Relaxed structures from a DFT study of the reaction O-H* + HfCp2Cl2 → O-Hf(C5H5)2Cl* + HCl (first ligand exchange) on α-cristobalite SiO2(101) with 4.9 single silanols per nm²

They can include metastable forms and reference structures, such as a clean host or a free molecule. Learned potentials proposed many of the starting structures, and made any amorphous part.

A slab (C10ClH25HfO64Si32), relaxed in r2SCAN+rVV10 with the first 40 atoms held:
133
Lattice="12.8567 0 0 -2.0524 12.6918 0 0 0 27.5" pbc="T T F"
H 7.08 2.814 6
H 3.353 5.987 6
H -0.375 9.16 6
H 8.755 12.333 6
H 1.73 0.184 6.474
H 10.859 3.357 6.474
H 7.132 6.53 6.474
H 3.405 9.703 6.474
O 5.86 1.102 7.332
O 2.133 4.275 7.332
O 11.262 7.448 7.332
O 7.535 10.621 7.332
Si 6.589 2.542 7.355
Si 2.862 5.715 7.355
Si -0.866 8.888 7.355
Si 8.264 12.061 7.355
Si 2.254 0.294 7.843
O 9.266 0.518 7.774
Si 11.383 3.467 7.843
O 5.539 3.691 7.774
Si 7.656 6.64 7.843
O 1.812 6.864 7.774
Si 3.929 9.813 7.843
O 10.942 10.037 7.774
O 0 2.816 7.898
O 9.129 5.989 7.898
O 5.402 9.162 7.898
O 1.675 12.335 7.898
Si 5.232 0.017 8.345
O 2.383 1.84 8.29
Si 1.505 3.19 8.345
O 11.512 5.013 8.29
Si 10.634 6.363 8.345
O 7.785 8.186 8.29
Si 6.907 9.536 8.345
O 4.058 11.358 8.29
O 7.806 2.577 8.414
O 4.078 5.75 8.414
O 0.351 8.923 8.414
O 9.48 12.096 8.414
Si 9.101 1.718 8.846
Si 1.647 8.063 8.847
Si 10.779 11.241 8.846
O 10.409 2.668 8.866
Si 5.38 4.895 8.852
O 6.682 5.85 8.862
O 2.951 9.018 8.866
O -0.773 12.193 8.866
O 1.563 3.816 9.832
O 10.662 7.008 9.824
O 6.971 10.177 9.821
O 5.231 0.597 9.856
O 8.858 1.133 10.328
O 1.427 7.462 10.33
O 10.573 10.68 10.345
O 5.209 4.339 10.358
O 5.513 8.511 11.219
O 0.183 2.124 11.262
Si 0.952 3.548 11.296
O 9.332 5.292 11.274
Si 10.061 6.734 11.294
Si 6.332 9.907 11.271
Si 4.67 0.397 11.358
O 1.833 11.682 11.473
O -0.092 4.729 11.648
O 5.324 11.112 11.628
O 3.678 1.618 11.715
O 9.019 7.904 11.68
Si 9.449 1.303 11.822
Si 1.986 7.632 11.835
O 10.921 0.641 11.884
Si 5.75 4.546 11.873
Si -1.739 10.84 11.856
O 3.464 7 11.967
O -0.275 10.187 12.002
O 7.217 3.902 12.053
O 9.596 2.856 12.229
O 2.113 9.186 12.25
Si 12.417 1.066 12.309
O 5.869 6.108 12.277
Si 4.977 7.451 12.323
O -1.624 12.392 12.32
O 5.893 0.442 12.419
O 2.109 3.576 12.422
Si 8.762 4.235 12.367
O 11.261 6.77 12.38
O 7.487 9.88 12.398
Si 1.242 10.538 12.455
O 8.48 0.517 12.847
Si 3.459 2.779 12.828
Si -0.306 5.879 12.766
O 0.988 6.85 12.845
Si 8.825 9.061 12.801
O 10.094 10.062 12.835
Si 5.138 12.234 12.777
O 4.721 3.787 12.852
O 12.461 1.825 13.753
O 5.129 8.094 13.81
O 8.899 4.85 13.862
H 5.008 9.046 13.915
O 1.309 10.972 13.996
H 9.791 5.013 14.191
O -0.648 5.201 14.207
O 4.932 11.424 14.168
O 3.204 2.179 14.308
O 8.715 8.462 14.3
H -0.293 4.317 14.353
H 12.37 1.292 14.547
H 7.991 7.854 14.476
H 1.524 0.462 14.615
H 2.472 8.397 14.656
H 3.913 1.697 14.754
H -1.675 10.705 14.826
H 4.402 11.864 14.854
C -0.657 12.576 15.515
C -1.219 11.278 15.62
C 2.331 8.761 15.66
H 4.21 9.876 16.05
Hf 1.228 11.009 15.957
Cl 4.97 0.102 16.201
H 0.291 8.022 16.164
C 1.169 8.584 16.449
C 3.241 9.545 16.388
C 1.891 0.248 16.784
H 2.399 1.17 17.017
C -1.064 10.846 16.955
H -1.402 9.901 17.349
C 1.398 9.217 17.701
C 2.662 9.829 17.655
C -0.395 11.867 17.676
H 3.114 10.422 18.436
H 0.712 9.245 18.532
H -0.124 11.838 18.72

A slab (C10ClH25HfO64Si32), relaxed in r2SCAN+rVV10 with the first 40 atoms held:
133
Lattice="12.8567 0 0 -2.0524 12.6918 0 0 0 27.5" pbc="T T F"
H 7.08 2.814 6
H 3.353 5.987 6
H -0.375 9.16 6
H 8.755 12.333 6
H 1.73 0.184 6.474
H 10.859 3.357 6.474
H 7.132 6.53 6.474
H 3.405 9.703 6.474
O 5.86 1.102 7.332
O 2.133 4.275 7.332
O 11.262 7.448 7.332
O 7.535 10.621 7.332
Si 6.589 2.542 7.355
Si 2.862 5.715 7.355
Si -0.866 8.888 7.355
Si 8.264 12.061 7.355
Si 2.254 0.295 7.843
O 9.267 0.518 7.773
Si 11.383 3.467 7.843
O 5.539 3.691 7.773
Si 7.656 6.64 7.843
O 1.812 6.864 7.773
Si 3.929 9.813 7.843
O 10.941 10.037 7.773
O 0 2.816 7.898
O 9.129 5.989 7.898
O 5.402 9.162 7.898
O 1.675 12.335 7.898
Si 5.232 0.017 8.345
O 2.383 1.84 8.29
Si 1.505 3.19 8.345
O 11.512 5.013 8.29
Si 10.634 6.363 8.345
O 7.785 8.186 8.29
Si 6.907 9.536 8.345
O 4.058 11.358 8.29
O 7.806 2.577 8.414
O 4.078 5.75 8.414
O 0.351 8.923 8.414
O 9.481 12.096 8.414
Si 9.104 1.718 8.844
Si 5.381 4.894 8.845
Si 10.776 11.242 8.838
O 10.408 2.671 8.864
O 6.68 5.852 8.862
Si 1.649 8.063 8.857
O 2.951 9.022 8.864
O -0.771 12.189 8.867
O 1.575 3.823 9.827
O 10.66 7.012 9.824
O 6.952 10.178 9.827
O 5.216 0.572 9.866
O 8.887 1.121 10.325
O 5.227 4.297 10.336
O 10.511 10.69 10.325
O 1.472 7.477 10.354
O 0.18 2.139 11.25
O 5.479 8.543 11.232
Si 0.945 3.565 11.284
O 9.291 5.332 11.277
Si 10.056 6.756 11.296
Si 6.305 9.933 11.28
Si 4.666 0.412 11.378
O -0.1 4.746 11.616
O 5.321 11.157 11.65
O 1.829 11.71 11.576
O 3.684 1.657 11.693
O 9.043 7.951 11.683
Si 9.482 1.318 11.814
Si 5.779 4.542 11.838
O -0.293 10.164 11.843
Si -1.745 10.85 11.811
O 10.949 0.648 11.917
Si 1.986 7.651 11.883
O 7.231 3.883 12.07
O 3.472 7.044 12.072
O 9.638 2.882 12.175
O 5.914 6.117 12.161
Si 12.457 1.069 12.308
Si 5.011 7.444 12.327
O 2.075 9.204 12.306
O -1.579 12.399 12.277
O 5.904 0.505 12.42
O 2.097 3.59 12.42
Si 8.779 4.24 12.362
O 11.25 6.763 12.385
O 7.457 9.89 12.417
Si 1.159 10.534 12.467
O 8.497 0.565 12.847
Si 3.468 2.823 12.796
O 4.723 3.838 12.834
Si -0.317 5.871 12.765
Si 8.822 9.11 12.794
O 10.077 10.129 12.819
Si 5.143 12.297 12.788
O 0.985 6.826 12.852
O 12.549 1.811 13.759
O 5.204 8.061 13.825
O 8.946 4.809 13.87
O 0.994 10.921 14.011
H -0.356 4.211 14.247
H 9.849 4.942 14.186
O -0.667 5.12 14.169
H 6.069 7.934 14.229
O 4.87 11.631 14.244
O 3.281 2.218 14.295
O 8.578 8.518 14.286
H 5.31 10.798 14.43
H 12.574 1.269 14.553
H 4.099 2.004 14.749
H 9.38 8.281 14.77
H 3.261 9.393 14.75
H 10.603 11.533 14.776
H 1.878 0.573 14.916
Cl -0.993 8.489 15.25
C -1.642 11.744 15.642
C 2.785 9.418 15.716
C -0.556 12.645 15.713
H 1.738 7.465 15.788
Hf 0.452 10.359 15.826
C 1.984 8.402 16.263
H 3.317 11.443 16.468
C 2.794 10.51 16.62
C -1.746 11.084 16.893
C 0.037 12.512 16.989
H 10.391 10.321 17.143
H 2.943 0.373 17.353
C 1.505 8.849 17.525
C -0.716 11.553 17.724
C 2.029 10.139 17.754
H 0.851 8.3 18.184
H 1.863 10.745 18.629
H -0.528 11.236 18.738
